Relaxed structures: F-43m CdSe(110) on Cmcm CaPtO3(110)

3 cells of CdSe(110) on 2 of CaPtO3(110), with [1-1-2] along [001]; the film is strained by −1.7% and −2.3% in the plane and +2.1% along its normal. The learned potential PET-MAD placed the film on the substrate, for up to three pairs of terminations. DFT then relaxed up to 6 Å on each side of the interface, with the rest of the substrate held and the rest of the film rigid, and the same atoms of each slab alone.

The strained slab of F-43m CdSe(110) alone (33 Cd and 33 Se atoms), relaxed in r2SCAN+rVV10:
66
Lattice="0 7.3569 0 -10.3379 0 0 0 0 35.84" pbc="T T F"
Se -4.162 0.934 6.691
Se -0.716 3.386 6.691
Se -7.608 5.838 6.691
Cd -1.714 1.142 7.446
Cd -8.606 3.594 7.446
Cd -5.16 6.046 7.446
Cd -4.892 1.974 8.973
Cd -1.446 4.426 8.973
Cd -8.338 6.879 8.973
Se -7.518 2.021 9.172
Se -4.072 4.473 9.172
Se -0.626 6.926 9.172
Se -4.092 0.836 11.263
Se -0.646 3.288 11.263
Se -7.538 5.74 11.263
Cd -1.464 0.792 11.356
Cd -8.356 3.244 11.356
Cd -4.91 5.696 11.356
Se -7.509 2.02 13.507
Cd -4.886 1.979 13.507
Cd -1.44 4.431 13.507
Se -4.063 4.472 13.507
Cd -8.332 6.884 13.507
Se -0.617 6.925 13.507
Se -4.063 0.794 15.713
Cd -1.44 0.753 15.713
Cd -8.332 3.205 15.713
Se -0.617 3.246 15.713
Se -7.509 5.699 15.713
Cd -4.886 5.657 15.713
Se -7.509 2.02 17.919
Cd -4.886 1.979 17.92
Cd -1.44 4.431 17.92
Se -4.063 4.472 17.919
Cd -8.332 6.884 17.92
Se -0.617 6.925 17.919
Se -4.063 0.794 20.126
Cd -1.44 0.753 20.126
Cd -8.332 3.205 20.126
Se -0.617 3.246 20.126
Se -7.509 5.699 20.126
Cd -4.886 5.657 20.126
Se -7.509 2.02 22.333
Cd -4.886 1.979 22.333
Cd -1.44 4.431 22.333
Se -4.063 4.472 22.333
Cd -8.332 6.884 22.333
Se -0.617 6.925 22.333
Cd -1.474 0.79 24.48
Cd -8.366 3.243 24.48
Cd -4.92 5.695 24.48
Se -4.098 0.835 24.579
Se -0.652 3.287 24.579
Se -7.544 5.74 24.579
Se -7.518 2.025 26.665
Se -4.072 4.477 26.665
Se -0.626 6.929 26.665
Cd -4.893 1.98 26.87
Cd -1.447 4.433 26.87
Cd -8.339 6.885 26.87
Cd -1.718 1.14 28.392
Cd -8.61 3.592 28.392
Cd -5.164 6.045 28.392
Se -4.165 0.932 29.149
Se -0.719 3.384 29.149
Se -7.611 5.836 29.149

The interface (32 Ca, 33 Cd, 96 O, 32 Pt and 33 Se atoms), relaxed in r2SCAN+rVV10:
226
Lattice="0 7.3569 0 -10.3379 0 0 0 0 60.48" pbc="T T F"
O -9.605 0.928 6.565
O -4.436 0.928 6.565
O -7.191 4.321 7.122
O -2.022 4.321 7.122
Ca -6.016 2.398 7.235
Ca -0.847 2.398 7.235
O -9.485 5.71 7.82
O -4.316 5.71 7.82
Pt -8.913 0.264 8.185
Pt -3.744 0.264 8.185
Pt -8.693 3.95 8.25
Pt -3.524 3.95 8.25
O -7.96 2.01 8.359
O -2.792 2.01 8.359
Ca -6.332 5.598 8.84
Ca -1.163 5.598 8.84
O -5.327 3.416 9.313
O -0.158 3.416 9.313
O -5.32 0.347 9.391
O -0.151 0.347 9.391
O -8.075 7.033 10.085
O -2.906 7.033 10.085
O -8.115 3.99 10.154
O -2.946 3.99 10.154
Ca -6.946 1.832 10.423
Ca -1.777 1.832 10.423
O -5.365 5.515 10.951
O -0.196 5.515 10.951
Pt -9.793 3.674 11.223
Pt -4.623 3.674 11.223
Pt -9.754 7.351 11.232
Pt -4.585 7.351 11.232
O -8.997 1.837 11.459
O -3.828 1.837 11.459
Ca -7.418 5.553 11.932
Ca -2.249 5.553 11.932
O -6.296 0.347 12.325
O -1.127 0.347 12.325
O -6.296 3.331 12.325
O -1.127 3.331 12.325
O -9.044 4.026 13.098
O -3.875 4.026 13.098
O -9.044 7.009 13.098
O -3.875 7.009 13.098
Ca -7.898 1.839 13.464
Ca -2.729 1.839 13.464
O -6.342 5.518 13.96
O -1.173 5.518 13.96
Pt -5.563 0 14.208
Pt -0.394 0 14.208
Pt -5.563 3.679 14.208
Pt -0.394 3.679 14.208
O -9.953 1.839 14.457
O -4.784 1.839 14.457
Ca -8.398 5.518 14.953
Ca -3.228 5.518 14.953
O -7.251 0.347 15.319
O -2.082 0.347 15.319
O -7.251 3.331 15.319
O -2.082 3.331 15.319
O -9.999 4.026 16.091
O -4.83 4.026 16.091
O -9.999 7.009 16.091
O -4.83 7.009 16.091
Ca -8.853 1.839 16.457
Ca -3.684 1.839 16.457
O -7.297 5.518 16.953
O -2.128 5.518 16.953
Pt -6.518 0 17.202
Pt -1.349 0 17.202
Pt -6.518 3.679 17.202
Pt -1.349 3.679 17.202
O -5.739 1.839 17.45
O -0.57 1.839 17.45
Ca -9.352 5.518 17.946
Ca -4.184 5.518 17.946
O -8.206 0.347 18.312
O -3.037 0.347 18.312
O -8.206 3.331 18.312
O -3.037 3.331 18.312
O -5.785 4.026 19.085
O -0.616 4.026 19.085
O -5.785 7.009 19.085
O -0.616 7.009 19.085
Ca -9.808 1.839 19.45
Ca -4.639 1.839 19.45
O -8.252 5.518 19.947
O -3.083 5.518 19.947
Pt -7.473 0 20.195
Pt -2.304 0 20.195
Pt -7.473 3.679 20.195
Pt -2.304 3.679 20.195
O -6.694 1.839 20.444
O -1.525 1.839 20.444
Ca -10.307 5.518 20.94
Ca -5.138 5.518 20.94
O -9.161 0.347 21.306
O -3.992 0.347 21.306
O -9.161 3.331 21.306
O -3.992 3.331 21.306
O -6.74 4.026 22.078
O -1.571 4.026 22.078
O -6.74 7.009 22.078
O -1.571 7.009 22.078
Ca -5.594 1.839 22.444
Ca -0.425 1.839 22.444
O -9.207 5.518 22.94
O -4.038 5.518 22.94
Pt -8.428 0 23.188
Pt -3.259 0 23.188
Pt -8.428 3.679 23.188
Pt -3.259 3.679 23.188
O -7.649 1.839 23.437
O -2.48 1.839 23.437
Ca -6.093 5.518 23.933
Ca -0.925 5.518 23.933
O -10.116 0.347 24.299
O -4.947 0.347 24.299
O -10.116 3.331 24.299
O -4.947 3.331 24.299
O -7.692 4.019 25.059
O -2.518 4.037 25.075
O -7.721 7 25.066
O -2.506 7.019 25.053
Ca -6.55 1.825 25.434
Ca -1.387 1.822 25.446
O -10.167 5.533 25.93
O -4.979 5.511 25.931
Pt -4.198 0.003 26.145
Pt -9.373 3.698 26.149
Pt -9.404 0.009 26.18
Pt -4.193 3.672 26.199
O -8.624 1.851 26.393
O -3.419 1.841 26.459
Ca -7.043 5.49 26.919
Ca -1.842 5.567 26.992
O -5.892 0.294 27.225
O -0.749 0.411 27.337
O -5.855 3.262 27.276
O -0.694 3.431 27.26
O -8.606 4 27.992
O -8.631 6.977 28.011
O -3.461 7.053 27.983
O -3.46 3.998 28.131
Ca -7.555 1.704 28.37
Ca -2.394 1.861 28.538
O -5.938 5.328 28.925
O -0.734 5.534 29.016
Pt -10.304 3.626 29.124
Pt -5.102 7.098 29.089
Pt -5.169 3.473 29.243
Pt -10.215 0.025 29.259
O -4.426 1.602 29.53
O -9.508 1.881 29.542
O -6.915 2.974 30.039
Ca -7.898 5.136 29.982
Ca -2.714 5.208 30.173
O -1.47 3.308 30.304
O -9.034 6.888 30.743
O -4.54 6.557 30.819
Se -1.468 0.391 31.16
Se -4.607 3.554 31.723
Cd -4.017 1.043 31.856
Cd -7.056 2.23 32.045
Cd -0.392 2.665 32.272
Se -8.319 4.496 32.746
Cd -10.127 6.389 32.652
Se -8.701 1.27 33.805
Se -1.416 4.542 33.859
Se -4.819 7.156 34.08
Cd -3.974 4.698 34.17
Cd -7.263 6.4 34.281
Se -1.389 0.953 35.898
Cd -7.846 2.855 35.861
Se -5.157 3.259 36.014
Cd -0.781 5.808 36.194
Cd -3.931 0.921 36.343
Se -8.512 5.385 36.313
Cd -0.754 1.91 38.277
Se -8.469 1.951 38.277
Cd -4.2 4.362 38.277
Se -1.577 4.404 38.277
Cd -7.646 6.815 38.277
Se -5.023 6.856 38.277
Cd -4.2 0.684 40.484
Se -1.577 0.725 40.484
Cd -7.646 3.136 40.484
Se -5.023 3.177 40.484
Se -8.469 5.63 40.484
Cd -0.754 5.589 40.484
Cd -0.754 1.91 42.69
Se -8.469 1.951 42.69
Cd -4.2 4.362 42.69
Se -1.577 4.404 42.69
Cd -7.646 6.815 42.69
Se -5.023 6.856 42.69
Cd -4.2 0.684 44.897
Se -1.577 0.725 44.897
Cd -7.646 3.136 44.897
Se -5.023 3.177 44.897
Se -8.469 5.63 44.897
Cd -0.754 5.589 44.897
Cd -0.754 1.91 47.103
Se -8.469 1.951 47.103
Cd -4.2 4.362 47.103
Se -1.577 4.404 47.103
Cd -7.646 6.815 47.103
Se -5.023 6.856 47.103
Cd -4.166 0.722 49.25
Cd -7.612 3.174 49.25
Cd -0.72 5.626 49.25
Se -1.542 0.766 49.35
Se -4.988 3.219 49.35
Se -8.434 5.671 49.35
Se -8.461 1.956 51.436
Se -1.569 4.408 51.436
Se -5.015 6.86 51.436
Cd -0.748 1.912 51.641
Cd -4.194 4.364 51.641
Cd -7.639 6.816 51.641
Cd -3.922 1.071 53.162
Cd -7.369 3.524 53.162
Cd -0.476 5.976 53.162
Se -1.475 0.863 53.92
Se -4.921 3.315 53.92
Se -8.367 5.768 53.92
